Monoclinic Ba2Ag5YSe5S from first principles

This crystal was modelled from Ba2Ag5BiS6 (C2/m; itself a constructed crystal) by replacing 83.3% of the S by Se in an ordered pattern, then replacing Bi by Y.

Structure relaxed by r2SCAN in our DFT code. Also run on that structure: the hybrid HSE06 (our DFT code). Relaxed separately: PBEsol (our DFT code).

Computing times, on virtual CPUs of a shared AMD EPYC server
Method | k-points | One run
r2SCAN (our DFT code) | 6×6×2 | 78 s on 2 CPUs
PBEsol (our DFT code) | 6×6×2 | 1.9 min on 1 CPU
r2SCAN+rVV10 (our DFT code) | 6×6×2 | 45 s on 2 CPUs
HSE06 (our DFT code) | 5×5×2 | 4.3 min on 4 CPUs
DD-RSH-CAM+SOC (our DFT code) | 3×3×1 | 5.1 min on 4 CPUs
One run is the wall time to compute the 14-atom cell from scratch, at fixed geometry with those k-points, plus any analysis of its bands, orbitals and charges, which differs between methods. One run of DD-RSH-CAM+SOC (our DFT code) leaves out the run for its permittivity. Semilocal runs correct the energies, forces and stresses of HSE06 (our DFT code) for a coarse k-mesh, and a single run's time leaves them out.

The formation energy's elemental references include the S8 molecule. The HSE06 k-mesh is coarse, which can put its gap about 0.05 eV off.

The crystal is monoclinic (Cm). Its primitive cell in extended XYZ format, in Å:
14
Lattice="7.1687 -2.1578 0.0675 7.1687 2.1578 0.0675 -0.9815 0 11.5102" pbc="T T T"
Se 1.361 0 5.25
Se 2.227 0 1.177
Se 11.14 0 10.465
Se 5.668 0 3.123
Se 7.671 0 8.541
S 12.023 0 6.418
Ag -0.964 0 11.484
Ag 0.075 0 2.86
Ag 13.257 0 8.724
Ag 5.184 0 0.503
Ag 8.197 0 11.147
Ba 2.973 0 8.102
Ba 10.413 0 3.562
Y 6.607 0 5.849

Y has 2 S at 2.83 and 4 Se at 2.88 to 2.94 Å.

At 0 K, r2SCAN finds no imaginary vibration at the zone centre.

Property | r2SCAN | HSE06 | PBEsol
Band gap (eV) | 1.42 | 1.94 | 0.92
Formation energy (eV/atom) | −1.202 | n/a | −1.020
Volume per atom (Å³) | 25.46 | n/a | 24.18
Mean static permittivity | 15.0 | n/a | n/a
Bulk modulus (GPa) | n/a | n/a | 56
Harmonic-mean electron mass (m_e) | 0.539 | 0.514 | n/a

In r2SCAN the gap is indirect; the valence edge is mainly Se p and Ag d. BEEF-vdW in the program VASP disagrees on the harmonic-mean electron mass, giving 0.239 m_e.